Relaxed surfaces of Co2CrGe (Fm-3m)

Miller indices refer to the conventional cell with roughly a = 5.7 Å. A slab's termination, or an adsorbate's site, needn't be the most stable one. Unless it was free, the lattice is the bulk crystal's, which may come from another functional.

A (110) slab (10 Co, 5 Cr and 5 Ge atoms, net moment 15.2 μB), relaxed in RPBE:
20
Lattice="4.0893 0 0 0 5.7832 0 0 0 22.4587" pbc="T T F"
Ge 0 0 7.046
Cr 0 2.892 7.07
Co 2.045 1.398 7.285
Co 2.045 4.385 7.285
Cr 2.045 0 9.177
Co 0 1.442 9.185
Ge 2.045 2.892 9.209
Co 0 4.341 9.185
Ge 0 0 11.229
Co 2.045 1.437 11.229
Cr 0 2.892 11.229
Co 2.045 4.346 11.229
Ge 2.045 2.892 13.25
Cr 2.045 0 13.282
Co 0 1.442 13.273
Co 0 4.341 13.273
Co 2.045 1.398 15.174
Co 2.045 4.385 15.174
Ge 0 0 15.413
Cr 0 2.892 15.389

A (110) slab with N added as an adsorbate (20 Co, 10 Cr, 10 Ge and 1 N atoms, net moment 31.2 μB), relaxed in RPBE with the first 24 atoms held:
41
Lattice="4.0893 5.7832 0 -4.0893 5.7832 0 0 0 22.4587" pbc="T T F"
Ge 0 0 5.796
Cr 0 2.892 5.82
Ge 0 5.783 5.796
Cr 0 8.675 5.82
Co -2.045 4.385 6.035
Co 2.045 4.385 6.035
Co -2.045 7.181 6.035
Co 2.045 7.181 6.035
Co 0 1.442 7.935
Co 0 4.341 7.935
Cr -2.045 5.783 7.927
Cr 2.045 5.783 7.927
Co 0 7.226 7.935
Co 0 10.124 7.935
Ge -2.045 2.892 7.959
Ge 2.045 2.892 7.959
Ge 0 0 9.979
Cr 0 2.892 9.979
Co -2.045 4.346 9.979
Co 2.045 4.346 9.979
Ge 0 5.783 9.979
Co -2.045 7.22 9.979
Co 2.045 7.22 9.979
Cr 0 8.675 9.979
Co 0.052 1.455 12.045
Ge -2.045 2.892 11.991
Ge 2.045 2.892 11.965
Co 0.052 4.328 12.045
Cr -2.045 5.719 12.032
Cr 2.045 5.847 12.032
Co -0.052 7.238 12.045
Co -0.052 10.111 12.045
Co -2.045 4.28 13.923
Co 2.045 7.286 13.923
Co 2.045 4.64 14.042
Co -2.045 6.926 14.042
Ge 0 0 14.152
Cr 0.185 2.892 14.241
Ge 0 5.783 14.152
Cr -0.185 8.675 14.241
N 2.045 2.891 14.732

A (110) slab with O added as an adsorbate (20 Co, 10 Cr, 10 Ge and 1 O atoms, net moment 29.2 μB), relaxed in RPBE with the first 24 atoms held:
41
Lattice="4.0893 5.7832 0 -4.0893 5.7832 0 0 0 22.4587" pbc="T T F"
Ge 0 0 5.796
Cr 0 2.892 5.82
Ge 0 5.783 5.796
Cr 0 8.675 5.82
Co -2.045 4.385 6.035
Co 2.045 4.385 6.035
Co -2.045 7.181 6.035
Co 2.045 7.181 6.035
Co 0 1.442 7.935
Co 0 4.341 7.935
Cr -2.045 5.783 7.927
Cr 2.045 5.783 7.927
Co 0 7.226 7.935
Co 0 10.124 7.935
Ge -2.045 2.892 7.959
Ge 2.045 2.892 7.959
Ge 0 0 9.979
Cr 0 2.892 9.979
Co -2.045 4.346 9.979
Co 2.045 4.346 9.979
Ge 0 5.783 9.979
Co -2.045 7.22 9.979
Co 2.045 7.22 9.979
Cr 0 8.675 9.979
Co 0.03 1.454 12.037
Ge -2.045 2.892 11.988
Ge 2.043 2.892 11.966
Co 0.03 4.329 12.037
Cr -2.047 5.73 12.038
Cr 2.043 5.836 12.038
Co -0.034 7.238 12.037
Co -0.034 10.111 12.037
Co -2.051 4.276 13.929
Co 2.039 4.612 13.948
Co -2.05 6.954 13.948
Co 2.038 7.29 13.929
Ge -0.005 5.783 14.13
Ge 4.084 5.783 14.13
Cr 0.158 2.892 14.267
Cr -0.17 8.675 14.268
O 2.038 2.892 14.939

A (110) slab (20 Co, 10 Cr and 10 Ge atoms, net moment 30.5 μB), relaxed in RPBE with the first 24 atoms held:
40
Lattice="4.0893 5.7832 0 -4.0893 5.7832 0 0 0 22.4587" pbc="T T F"
Ge 0 0 5.796
Cr 0 2.892 5.82
Ge 0 5.783 5.796
Cr 0 8.675 5.82
Co -2.045 4.385 6.035
Co 2.045 4.385 6.035
Co -2.045 7.181 6.035
Co 2.045 7.181 6.035
Co 0 1.442 7.935
Co 0 4.341 7.935
Cr -2.045 5.783 7.927
Cr 2.045 5.783 7.927
Co 0 7.226 7.935
Co 0 10.124 7.935
Ge -2.045 2.892 7.959
Ge 2.045 2.892 7.959
Ge 0 0 9.979
Cr 0 2.892 9.979
Co -2.045 4.346 9.979
Co 2.045 4.346 9.979
Ge 0 5.783 9.979
Co -2.045 7.22 9.979
Co 2.045 7.22 9.979
Cr 0 8.675 9.979
Co 0 1.443 12.022
Ge -2.045 2.892 12.003
Ge 2.045 2.892 12.005
Co 0 4.34 12.022
Cr -2.045 5.783 12.03
Cr 2.045 5.783 12.03
Co 0 7.226 12.022
Co 0 10.124 12.022
Co -2.045 4.39 13.925
Co 2.045 4.389 13.925
Co -2.045 7.178 13.924
Co 2.045 7.176 13.925
Cr 0.001 2.892 14.139
Cr -0.001 8.675 14.139
Ge 0 0 14.163
Ge 0 5.783 14.163
